Relaxed structures from a DFT study of Be on Cu's site at the coherent twin boundary on (111) in Cu (Fm-3m)

They can include metastable forms and reference structures, such as a clean host or a free molecule. Learned potentials proposed many of the starting structures, and made any amorphous part.

A guest at one site (BeCu191), relaxed in r2SCAN:
192
Lattice="7.5852 -4.3793 0 0 8.7586 0 0 0 33.0426" pbc="T T T"
Cu 3.793 -2.189 0
Cu 6.322 -2.19 0
Cu 0 0 0.001
Cu 2.528 0 0.001
Cu 5.057 0 0.001
Cu 1.264 2.19 0.001
Cu 3.792 2.19 0.001
Cu 6.32 2.189 0
Cu 0.001 4.379 0
Cu 2.528 4.38 0.001
Cu 5.056 4.379 0
Cu 1.264 6.57 0
Cu 5.057 -2.92 2.062
Cu 1.264 -0.729 2.067
Cu 3.793 -0.729 2.067
Cu 6.323 -0.731 2.065
Cu 0.001 1.459 2.067
Cu 2.528 1.46 2.068
Cu 5.056 1.459 2.067
Cu 1.265 3.649 2.067
Cu 3.792 3.649 2.067
Cu 6.319 3.648 2.065
Cu 0 5.839 2.062
Cu 2.528 5.841 2.065
Cu 2.528 -1.454 4.136
Cu 5.059 -1.461 4.127
Cu 1.266 0.731 4.138
Cu 3.791 0.731 4.138
Cu 6.323 0.728 4.127
Cu 0.005 2.917 4.136
Cu 2.528 2.918 4.138
Cu 5.052 2.917 4.136
Cu 7.583 2.919 4.127
Cu 1.264 5.112 4.127
Cu 3.792 5.112 4.127
Cu 6.319 5.108 4.127
Cu 3.794 -2.183 6.192
Cu 6.326 -2.194 6.192
Cu 2.528 0.02 6.223
Cu 5.064 -0.004 6.187
Cu 1.281 2.18 6.223
Cu 3.776 2.18 6.223
Cu 6.316 2.186 6.192
Cu 0.006 4.377 6.192
Cu 2.528 4.387 6.187
Cu 5.051 4.377 6.192
Cu 7.578 4.375 6.187
Cu 1.263 6.575 6.192
Cu 5.057 -2.92 8.255
Cu 1.274 -0.699 8.255
Cu 3.783 -0.699 8.255
Cu 6.328 -0.734 8.255
Cu 0.032 1.453 8.255
Be 2.528 1.46 8.255
Cu 5.025 1.453 8.255
Cu 1.286 3.626 8.255
Cu 3.771 3.626 8.255
Cu 6.314 3.645 8.255
Cu 0 5.839 8.255
Cu 2.528 5.848 8.255
Cu 3.794 -2.183 10.318
Cu 6.326 -2.194 10.318
Cu 2.528 0.02 10.287
Cu 5.064 -0.004 10.323
Cu 1.281 2.18 10.287
Cu 3.776 2.18 10.287
Cu 6.316 2.186 10.318
Cu 0.006 4.377 10.318
Cu 2.528 4.387 10.323
Cu 5.051 4.377 10.318
Cu 7.578 4.375 10.323
Cu 1.263 6.575 10.318
Cu 2.528 -1.454 12.374
Cu 5.059 -1.461 12.383
Cu 1.266 0.731 12.373
Cu 3.791 0.731 12.373
Cu 6.323 0.728 12.383
Cu 0.005 2.917 12.374
Cu 2.528 2.918 12.373
Cu 5.052 2.917 12.374
Cu 7.583 2.919 12.383
Cu 1.264 5.112 12.383
Cu 3.792 5.112 12.383
Cu 6.319 5.108 12.383
Cu 5.057 -2.92 14.448
Cu 1.264 -0.729 14.443
Cu 3.793 -0.729 14.443
Cu 6.323 -0.731 14.445
Cu 0.001 1.459 14.443
Cu 2.528 1.46 14.442
Cu 5.056 1.459 14.443
Cu 1.265 3.649 14.443
Cu 3.792 3.649 14.443
Cu 6.319 3.648 14.445
Cu 0 5.839 14.448
Cu 2.528 5.841 14.445
Cu 3.793 -2.189 16.511
Cu 6.322 -2.19 16.511
Cu 0 0 16.509
Cu 2.528 0 16.509
Cu 5.057 0 16.509
Cu 1.264 2.19 16.509
Cu 3.792 2.19 16.509
Cu 6.32 2.189 16.511
Cu 0.001 4.379 16.511
Cu 2.528 4.38 16.509
Cu 5.056 4.379 16.511
Cu 1.264 6.57 16.511
Cu 6.321 -3.65 18.576
Cu 2.528 -1.459 18.576
Cu 5.057 -1.46 18.576
Cu 1.264 0.73 18.575
Cu 3.793 0.73 18.575
Cu 6.321 0.73 18.576
Cu 0 2.919 18.576
Cu 2.528 2.92 18.575
Cu 5.056 2.919 18.576
Cu 1.264 5.109 18.576
Cu 3.792 5.109 18.576
Cu 0 7.299 18.576
Cu 5.057 -2.92 20.641
Cu 1.264 -0.73 20.641
Cu 3.793 -0.73 20.641
Cu 6.321 -0.73 20.641
Cu 0 1.46 20.641
Cu 2.528 1.46 20.641
Cu 5.057 1.46 20.641
Cu 1.264 3.649 20.641
Cu 3.792 3.649 20.641
Cu 6.321 3.649 20.641
Cu 0 5.839 20.641
Cu 2.528 5.839 20.641
Cu 3.793 -2.189 22.706
Cu 6.321 -2.19 22.706
Cu 0 0 22.706
Cu 2.528 0 22.706
Cu 5.057 0 22.706
Cu 1.264 2.19 22.706
Cu 3.793 2.19 22.706
Cu 6.321 2.19 22.706
Cu 0 4.379 22.706
Cu 2.528 4.379 22.706
Cu 5.057 4.379 22.706
Cu 1.264 6.569 22.706
Cu 6.321 -3.65 24.776
Cu 2.528 -1.459 24.776
Cu 5.057 -1.46 24.776
Cu 1.264 0.73 24.776
Cu 3.793 0.73 24.776
Cu 6.321 0.73 24.776
Cu 0 2.919 24.776
Cu 2.528 2.919 24.776
Cu 5.056 2.919 24.776
Cu 1.264 5.109 24.776
Cu 3.792 5.109 24.776
Cu 0 7.299 24.776
Cu 3.793 -2.189 26.847
Cu 6.321 -2.19 26.847
Cu 0 0 26.847
Cu 2.528 0 26.847
Cu 5.057 0 26.847
Cu 1.264 2.19 26.847
Cu 3.793 2.19 26.847
Cu 6.321 2.19 26.847
Cu 0 4.379 26.847
Cu 2.528 4.379 26.847
Cu 5.057 4.379 26.847
Cu 1.264 6.569 26.847
Cu 5.057 -2.92 28.911
Cu 1.264 -0.73 28.912
Cu 3.793 -0.73 28.912
Cu 6.321 -0.73 28.911
Cu 0 1.46 28.912
Cu 2.528 1.46 28.912
Cu 5.057 1.46 28.912
Cu 1.264 3.649 28.912
Cu 3.792 3.649 28.912
Cu 6.321 3.649 28.911
Cu 0 5.839 28.911
Cu 2.528 5.839 28.911
Cu 6.321 -3.65 30.977
Cu 2.528 -1.459 30.977
Cu 5.057 -1.46 30.977
Cu 1.264 0.73 30.978
Cu 3.793 0.73 30.978
Cu 6.321 0.73 30.977
Cu 0 2.919 30.977
Cu 2.528 2.92 30.978
Cu 5.056 2.919 30.977
Cu 1.264 5.109 30.977
Cu 3.792 5.109 30.977
Cu 0 7.299 30.977

A guest at one site (BeCu191), relaxed in r2SCAN:
192
Lattice="7.5852 -4.3793 0 0 8.7586 0 0 0 33.0426" pbc="T T T"
Cu 3.794 -2.191 0.001
Cu 6.322 -2.19 0.002
Cu 0 0 0.002
Cu 2.528 -0.001 0.002
Cu 5.057 0 -0.001
Cu 1.263 2.19 0.002
Cu 3.791 2.189 0.001
Cu 6.321 2.19 0.002
Cu 0 4.381 0.001
Cu 2.528 4.379 -0.001
Cu 5.057 4.379 0.002
Cu 1.265 6.57 0.002
Cu 5.061 -2.922 2.07
Cu 1.263 -0.729 2.07
Cu 3.794 -0.731 2.064
Cu 6.321 -0.728 2.064
Cu 0 1.458 2.07
Cu 2.524 1.457 2.07
Cu 5.055 1.459 2.064
Cu 3.791 3.648 2.064
Cu 1.264 3.651 2.064
Cu 6.322 3.65 2.07
Cu 0 5.845 2.07
Cu 2.53 5.838 2.064
Cu 2.532 -1.462 4.124
Cu 5.062 -1.463 4.129
Cu 3.788 0.727 4.129
Cu 6.321 0.736 4.129
Cu 0 2.924 4.124
Cu 2.524 2.917 4.129
Cu 5.053 2.917 4.124
Cu 1.264 5.115 4.129
Cu 3.798 5.106 4.129
Cu 6.338 -3.659 4.155
Cu 1.247 0.72 4.155
Cu 0 7.319 4.155
Cu 3.793 -2.19 6.186
Cu 6.337 -2.216 6.186
Be 0 0 6.191
Cu 2.497 0 6.186
Cu 5.057 0 6.186
Cu 1.248 2.163 6.186
Cu 3.792 2.189 6.186
Cu 6.336 2.217 6.186
Cu 0 4.38 6.186
Cu 2.528 4.379 6.186
Cu 5.088 4.379 6.186
Cu 1.249 6.596 6.186
Cu 1.248 -0.721 8.225
Cu 3.788 -0.729 8.248
Cu 6.322 -0.734 8.248
Cu 0 1.441 8.225
Cu 5.06 1.463 8.248
Cu 1.263 3.645 8.248
Cu 3.797 3.651 8.248
Cu 6.337 3.659 8.225
Cu 2.525 5.842 8.248
Cu 5.054 -2.918 8.253
Cu 2.531 1.461 8.253
Cu 0 5.836 8.253
Cu 3.793 -2.19 10.318
Cu 6.324 -2.191 10.314
Cu 0 0 10.315
Cu 2.526 -0.002 10.314
Cu 5.057 0 10.316
Cu 1.261 2.188 10.314
Cu 3.793 2.19 10.318
Cu 6.321 2.193 10.314
Cu 0 4.379 10.318
Cu 2.528 4.379 10.316
Cu 5.06 4.378 10.314
Cu 1.264 6.572 10.314
Cu 6.321 -3.649 12.38
Cu 2.528 -1.46 12.381
Cu 5.057 -1.46 12.381
Cu 1.264 0.73 12.38
Cu 3.792 0.729 12.381
Cu 6.321 0.731 12.381
Cu 0 2.919 12.381
Cu 2.528 2.919 12.381
Cu 5.057 2.92 12.381
Cu 1.264 5.11 12.381
Cu 3.793 5.109 12.381
Cu 0 7.299 12.38
Cu 5.057 -2.92 14.446
Cu 1.264 -0.73 14.446
Cu 3.793 -0.73 14.446
Cu 6.321 -0.73 14.446
Cu 0 1.46 14.446
Cu 2.528 1.46 14.446
Cu 5.057 1.46 14.446
Cu 1.264 3.65 14.446
Cu 3.793 3.649 14.446
Cu 6.321 3.649 14.446
Cu 0 5.839 14.446
Cu 2.529 5.839 14.446
Cu 3.793 -2.19 16.512
Cu 6.321 -2.19 16.511
Cu 0 0 16.511
Cu 2.528 0 16.511
Cu 5.057 0 16.511
Cu 1.264 2.19 16.511
Cu 3.792 2.19 16.512
Cu 6.321 2.19 16.511
Cu 0 4.379 16.512
Cu 2.528 4.379 16.511
Cu 5.057 4.379 16.511
Cu 1.264 6.569 16.511
Cu 6.321 -3.649 18.577
Cu 2.528 -1.46 18.577
Cu 5.057 -1.46 18.577
Cu 1.264 0.73 18.577
Cu 3.793 0.73 18.577
Cu 6.321 0.73 18.577
Cu 0 2.92 18.577
Cu 2.528 2.92 18.577
Cu 5.057 2.919 18.577
Cu 1.264 5.109 18.577
Cu 3.793 5.109 18.577
Cu 0 7.299 18.577
Cu 5.057 -2.92 20.642
Cu 1.264 -0.73 20.642
Cu 3.793 -0.73 20.643
Cu 6.321 -0.73 20.643
Cu 0 1.46 20.642
Cu 2.528 1.46 20.642
Cu 5.057 1.46 20.643
Cu 1.264 3.649 20.643
Cu 3.793 3.649 20.643
Cu 6.321 3.649 20.642
Cu 0 5.839 20.642
Cu 2.528 5.839 20.643
Cu 3.793 -2.19 22.707
Cu 6.321 -2.19 22.707
Cu 0 0 22.707
Cu 2.528 0 22.707
Cu 5.057 0 22.707
Cu 1.264 2.189 22.707
Cu 3.792 2.19 22.707
Cu 6.321 2.19 22.707
Cu 0 4.379 22.707
Cu 2.528 4.379 22.707
Cu 5.057 4.379 22.707
Cu 1.264 6.569 22.707
Cu 6.321 -3.649 24.778
Cu 2.529 -1.46 24.778
Cu 5.057 -1.46 24.778
Cu 1.264 0.73 24.778
Cu 3.792 0.73 24.778
Cu 6.321 0.73 24.778
Cu 0 2.92 24.778
Cu 2.528 2.919 24.778
Cu 5.057 2.919 24.778
Cu 1.264 5.109 24.778
Cu 3.793 5.109 24.778
Cu 0 7.299 24.778
Cu 3.793 -2.19 26.848
Cu 6.321 -2.19 26.848
Cu 0 0 26.848
Cu 2.528 0 26.848
Cu 5.057 0 26.848
Cu 1.264 2.19 26.848
Cu 3.792 2.19 26.848
Cu 6.321 2.19 26.848
Cu 0 4.379 26.848
Cu 2.528 4.379 26.848
Cu 5.057 4.379 26.848
Cu 1.264 6.569 26.848
Cu 5.057 -2.92 28.913
Cu 1.264 -0.73 28.914
Cu 3.793 -0.73 28.913
Cu 6.321 -0.73 28.913
Cu 0 1.46 28.914
Cu 2.528 1.46 28.913
Cu 5.057 1.46 28.913
Cu 1.264 3.65 28.913
Cu 3.792 3.649 28.913
Cu 6.321 3.649 28.914
Cu 0 5.839 28.913
Cu 2.529 5.839 28.913
Cu 6.321 -3.649 30.979
Cu 2.529 -1.46 30.979
Cu 5.057 -1.46 30.978
Cu 1.264 0.73 30.979
Cu 3.792 0.73 30.978
Cu 6.321 0.73 30.978
Cu 0 2.92 30.979
Cu 2.528 2.919 30.978
Cu 5.056 2.919 30.979
Cu 1.264 5.11 30.978
Cu 3.793 5.109 30.978
Cu 0 7.299 30.979

A guest at one site (BeCu191), relaxed in r2SCAN:
192
Lattice="7.5852 -4.3793 0 0 8.7586 0 0 0 33.0426" pbc="T T T"
Cu 3.794 -2.19 0
Cu 6.326 -2.192 0.006
Cu 0.001 0.001 0.006
Cu 2.527 0.001 0.006
Cu 5.058 -0.001 0
Cu 1.264 2.188 0.006
Cu 3.788 2.187 0.006
Cu 6.319 2.189 0
Cu 0 4.381 0
Cu 2.528 4.381 0
Cu 5.055 4.378 0
Cu 1.264 6.574 0.006
Cu 5.062 -2.922 2.065
Cu 1.264 -0.71 2.09
Cu 3.796 -0.732 2.06
Cu 6.326 -0.733 2.065
Cu 0.017 1.45 2.09
Cu 2.511 1.45 2.09
Cu 5.052 1.457 2.065
Cu 3.788 3.646 2.065
Cu 6.317 3.647 2.06
Cu 1.264 3.654 2.06
Cu 0 5.845 2.065
Cu 2.528 5.845 2.065
Cu 6.352 -3.649 4.123
Cu 5.057 -1.46 4.123
Cu 2.513 -1.433 4.123
Be 1.264 0.73 4.123
Cu 3.761 0.73 4.123
Cu 6.321 0.73 4.123
Cu 0.016 2.892 4.123
Cu 2.513 2.892 4.123
Cu 5.057 2.92 4.123
Cu 1.264 5.109 4.123
Cu 3.793 5.109 4.123
Cu 0.016 7.326 4.123
Cu 3.788 -2.187 6.18
Cu 6.317 -2.187 6.185
Cu 0.017 0.01 6.155
Cu 2.511 0.01 6.155
Cu 5.052 0.003 6.18
Cu 1.264 2.17 6.155
Cu 3.796 2.192 6.185
Cu 6.326 2.193 6.18
Cu 0 4.374 6.18
Cu 2.528 4.374 6.18
Cu 5.062 4.382 6.18
Cu 1.264 6.565 6.185
Cu 5.056 -2.919 8.25
Cu 1.264 -0.728 8.244
Cu 3.788 -0.728 8.244
Cu 6.32 -0.729 8.25
Cu 0.001 1.459 8.244
Cu 2.527 1.459 8.244
Cu 5.058 1.461 8.25
Cu 1.264 3.645 8.244
Cu 3.794 3.65 8.25
Cu 6.325 3.652 8.244
Cu 0 5.838 8.25
Cu 2.528 5.838 8.25
Cu 3.792 -2.189 10.318
Cu 6.322 -2.19 10.318
Cu 0 0 10.317
Cu 2.528 0 10.317
Cu 5.056 0 10.318
Cu 1.264 2.189 10.317
Cu 3.792 2.189 10.318
Cu 6.321 2.19 10.318
Cu 0 4.379 10.318
Cu 2.528 4.379 10.318
Cu 5.057 4.379 10.318
Cu 1.264 6.57 10.318
Cu 6.321 -3.65 12.382
Cu 2.528 -1.46 12.382
Cu 5.057 -1.46 12.382
Cu 1.264 0.73 12.382
Cu 3.792 0.73 12.382
Cu 6.321 0.73 12.382
Cu 0 2.92 12.382
Cu 2.528 2.92 12.382
Cu 5.057 2.919 12.382
Cu 1.264 5.109 12.382
Cu 3.793 5.109 12.382
Cu 0 7.299 12.382
Cu 5.057 -2.92 14.448
Cu 1.264 -0.73 14.447
Cu 3.793 -0.73 14.448
Cu 6.321 -0.73 14.448
Cu 0 1.46 14.447
Cu 2.528 1.46 14.447
Cu 5.057 1.46 14.448
Cu 1.264 3.65 14.448
Cu 3.793 3.65 14.448
Cu 6.321 3.649 14.448
Cu 0 5.839 14.448
Cu 2.528 5.839 14.448
Cu 3.793 -2.19 16.513
Cu 6.321 -2.19 16.513
Cu 0 0 16.513
Cu 2.528 0 16.513
Cu 5.057 0 16.513
Cu 1.264 2.19 16.513
Cu 3.792 2.19 16.513
Cu 6.321 2.19 16.513
Cu 0 4.379 16.513
Cu 2.528 4.379 16.513
Cu 5.057 4.379 16.513
Cu 1.264 6.569 16.513
Cu 6.321 -3.649 18.578
Cu 2.528 -1.46 18.578
Cu 5.057 -1.46 18.578
Cu 1.264 0.73 18.578
Cu 3.792 0.73 18.578
Cu 6.321 0.73 18.579
Cu 0 2.919 18.578
Cu 2.528 2.919 18.578
Cu 5.057 2.92 18.578
Cu 1.264 5.109 18.578
Cu 3.793 5.109 18.579
Cu 0 7.299 18.578
Cu 5.057 -2.919 20.644
Cu 1.264 -0.73 20.644
Cu 3.793 -0.73 20.644
Cu 6.321 -0.73 20.644
Cu 0 1.46 20.644
Cu 2.528 1.46 20.644
Cu 5.057 1.46 20.644
Cu 1.264 3.649 20.644
Cu 3.793 3.649 20.644
Cu 6.321 3.649 20.644
Cu 0 5.839 20.644
Cu 2.528 5.839 20.644
Cu 3.793 -2.19 22.709
Cu 6.321 -2.19 22.709
Cu 0 0 22.709
Cu 2.528 0 22.709
Cu 5.057 0 22.709
Cu 1.264 2.19 22.709
Cu 3.792 2.19 22.709
Cu 6.321 2.19 22.709
Cu 0 4.379 22.709
Cu 2.528 4.379 22.709
Cu 5.057 4.379 22.709
Cu 1.264 6.569 22.709
Cu 6.321 -3.649 24.779
Cu 2.528 -1.46 24.779
Cu 5.057 -1.46 24.779
Cu 1.264 0.73 24.779
Cu 3.793 0.73 24.779
Cu 6.321 0.73 24.779
Cu 0 2.92 24.779
Cu 2.528 2.92 24.779
Cu 5.057 2.92 24.779
Cu 1.264 5.109 24.779
Cu 3.793 5.109 24.779
Cu 0 7.299 24.779
Cu 3.793 -2.19 26.849
Cu 6.321 -2.19 26.849
Cu 0 0 26.85
Cu 2.528 0 26.85
Cu 5.057 0 26.849
Cu 1.264 2.19 26.85
Cu 3.792 2.19 26.849
Cu 6.321 2.19 26.849
Cu 0 4.379 26.849
Cu 2.528 4.379 26.849
Cu 5.057 4.379 26.849
Cu 1.264 6.569 26.849
Cu 5.057 -2.92 28.914
Cu 1.264 -0.73 28.915
Cu 3.793 -0.73 28.914
Cu 6.321 -0.73 28.914
Cu 0 1.46 28.915
Cu 2.528 1.46 28.915
Cu 5.056 1.46 28.914
Cu 1.264 3.65 28.914
Cu 3.792 3.649 28.914
Cu 6.321 3.649 28.914
Cu 0 5.839 28.914
Cu 2.528 5.839 28.914
Cu 6.321 -3.65 30.98
Cu 2.529 -1.459 30.98
Cu 5.058 -1.461 30.979
Cu 1.264 0.73 30.98
Cu 3.792 0.729 30.98
Cu 6.321 0.73 30.977
Cu 0.001 2.92 30.98
Cu 2.528 2.92 30.98
Cu 5.055 2.919 30.979
Cu 1.264 5.111 30.979
Cu 3.793 5.109 30.977
Cu 0 7.299 30.98

A guest at one site (BeCu191), relaxed in r2SCAN:
192
Lattice="7.5852 -4.3793 0 0 8.7586 0 0 0 33.0426" pbc="T T T"
Cu 3.792 -2.184 0.001
Cu 6.326 -2.192 0.001
Cu 2.528 0.02 0.026
Cu 1.281 2.18 0.026
Cu 3.775 2.18 0.026
Cu 6.316 2.187 0.001
Cu 0.005 4.376 0.001
Cu 5.052 4.376 0.001
Cu 1.264 6.575 0.001
Cu 5.057 -2.92 2.059
Cu 1.28 -0.703 2.059
Cu 3.777 -0.703 2.059
Cu 6.321 -0.73 2.059
Cu 0.031 1.46 2.059
Be 2.528 1.46 2.06
Cu 5.025 1.46 2.059
Cu 1.28 3.622 2.059
Cu 3.777 3.622 2.059
Cu 6.321 3.649 2.059
Cu 0 5.839 2.059
Cu 2.528 5.839 2.059
Cu 6.326 -3.647 4.116
Cu 5.052 -1.457 4.116
Cu 7.581 -1.458 4.122
Cu 1.281 0.74 4.092
Cu 3.775 0.74 4.092
Cu 6.316 0.733 4.116
Cu 2.528 2.9 4.092
Cu 5.061 2.922 4.122
Cu 1.264 5.104 4.116
Cu 3.792 5.104 4.116
Cu 0.005 7.302 4.116
Cu 2.528 7.294 4.122
Cu 6.319 -2.189 6.181
Cu 0.004 0.003 6.175
Cu 2.528 0.002 6.175
Cu 5.052 0.003 6.175
Cu 7.583 0.001 6.181
Cu 1.266 2.189 6.175
Cu 3.791 2.189 6.175
Cu 6.323 2.191 6.181
Cu 2.528 4.374 6.175
Cu 5.059 4.38 6.181
Cu 1.264 6.567 6.181
Cu 3.792 6.567 6.181
Cu 1.265 -0.73 8.248
Cu 3.792 -0.73 8.248
Cu 6.32 -0.729 8.249
Cu 0 1.46 8.248
Cu 2.528 1.46 8.248
Cu 5.056 1.46 8.248
Cu 1.264 3.649 8.248
Cu 3.793 3.649 8.248
Cu 6.322 3.65 8.249
Cu 2.528 5.838 8.249
Cu 5.057 -2.92 8.251
Cu 0 5.839 8.251
Cu 3.792 -2.19 10.319
Cu 6.321 -2.19 10.319
Cu 0 0 10.319
Cu 2.528 0 10.319
Cu 5.057 0 10.319
Cu 1.264 2.19 10.319
Cu 3.793 2.19 10.319
Cu 6.321 2.19 10.319
Cu 0 4.379 10.319
Cu 2.528 4.379 10.319
Cu 5.057 4.379 10.319
Cu 1.264 6.569 10.319
Cu 6.321 -3.649 12.384
Cu 2.528 -1.46 12.384
Cu 5.057 -1.46 12.384
Cu 1.264 0.73 12.383
Cu 3.793 0.73 12.383
Cu 6.321 0.73 12.384
Cu 0 2.919 12.384
Cu 2.528 2.919 12.383
Cu 5.057 2.919 12.384
Cu 1.264 5.109 12.384
Cu 3.793 5.109 12.384
Cu 0 7.299 12.384
Cu 5.057 -2.92 14.449
Cu 1.264 -0.73 14.449
Cu 3.793 -0.73 14.449
Cu 6.321 -0.73 14.449
Cu 0 1.46 14.449
Cu 2.528 1.46 14.449
Cu 5.057 1.46 14.449
Cu 1.264 3.649 14.449
Cu 3.793 3.649 14.449
Cu 6.321 3.649 14.449
Cu 0 5.839 14.449
Cu 2.528 5.839 14.449
Cu 3.793 -2.19 16.514
Cu 6.321 -2.19 16.514
Cu 0 0 16.514
Cu 2.528 0 16.514
Cu 5.057 0 16.514
Cu 1.264 2.19 16.514
Cu 3.793 2.19 16.514
Cu 6.321 2.19 16.514
Cu 0 4.379 16.514
Cu 2.528 4.379 16.514
Cu 5.057 4.379 16.514
Cu 1.264 6.569 16.514
Cu 6.321 -3.65 18.58
Cu 2.528 -1.46 18.58
Cu 5.057 -1.46 18.58
Cu 1.264 0.73 18.58
Cu 3.792 0.73 18.58
Cu 6.321 0.73 18.58
Cu 0 2.919 18.58
Cu 2.528 2.919 18.58
Cu 5.057 2.919 18.58
Cu 1.264 5.109 18.58
Cu 3.792 5.109 18.58
Cu 0 7.299 18.58
Cu 5.057 -2.92 20.645
Cu 1.264 -0.73 20.645
Cu 3.792 -0.73 20.645
Cu 6.321 -0.73 20.645
Cu 0 1.46 20.645
Cu 2.528 1.46 20.646
Cu 5.057 1.46 20.645
Cu 1.264 3.649 20.645
Cu 3.793 3.649 20.645
Cu 6.321 3.649 20.645
Cu 0 5.839 20.645
Cu 2.528 5.839 20.645
Cu 3.793 -2.19 22.71
Cu 6.321 -2.19 22.71
Cu 0 0 22.71
Cu 2.528 0 22.71
Cu 5.057 0 22.71
Cu 1.264 2.19 22.71
Cu 3.793 2.19 22.71
Cu 6.321 2.19 22.71
Cu 0 4.379 22.71
Cu 2.528 4.379 22.71
Cu 5.057 4.379 22.71
Cu 1.264 6.569 22.71
Cu 6.321 -3.649 24.78
Cu 2.528 -1.46 24.78
Cu 5.057 -1.46 24.78
Cu 1.264 0.73 24.781
Cu 3.792 0.73 24.781
Cu 6.321 0.73 24.78
Cu 0 2.92 24.78
Cu 2.528 2.919 24.781
Cu 5.057 2.92 24.78
Cu 1.264 5.109 24.78
Cu 3.793 5.109 24.78
Cu 0 7.299 24.78
Cu 3.792 -2.189 26.85
Cu 6.321 -2.19 26.85
Cu 0 0 26.851
Cu 2.528 0 26.851
Cu 5.057 0 26.851
Cu 1.264 2.19 26.851
Cu 3.793 2.19 26.851
Cu 6.321 2.19 26.85
Cu 0 4.379 26.85
Cu 2.528 4.38 26.851
Cu 5.057 4.379 26.85
Cu 1.264 6.569 26.85
Cu 5.057 -2.92 28.913
Cu 1.264 -0.729 28.916
Cu 3.793 -0.729 28.916
Cu 6.322 -0.731 28.915
Cu 0 1.459 28.916
Cu 2.528 1.46 28.916
Cu 5.056 1.459 28.916
Cu 1.265 3.649 28.916
Cu 3.792 3.649 28.916
Cu 6.32 3.649 28.915
Cu 0 5.839 28.913
Cu 2.528 5.841 28.915
Cu 2.528 -1.455 30.984
Cu 5.059 -1.461 30.978
Cu 1.265 0.731 30.984
Cu 3.791 0.731 30.984
Cu 6.323 0.729 30.978
Cu 0.004 2.917 30.984
Cu 2.528 2.918 30.984
Cu 5.052 2.917 30.984
Cu 7.583 2.919 30.978
Cu 1.264 5.111 30.978
Cu 3.792 5.111 30.978
Cu 6.319 5.108 30.978
Cu 5.061 -0.002 33.038
Cu 2.528 4.384 33.038
Cu 7.581 4.377 33.038
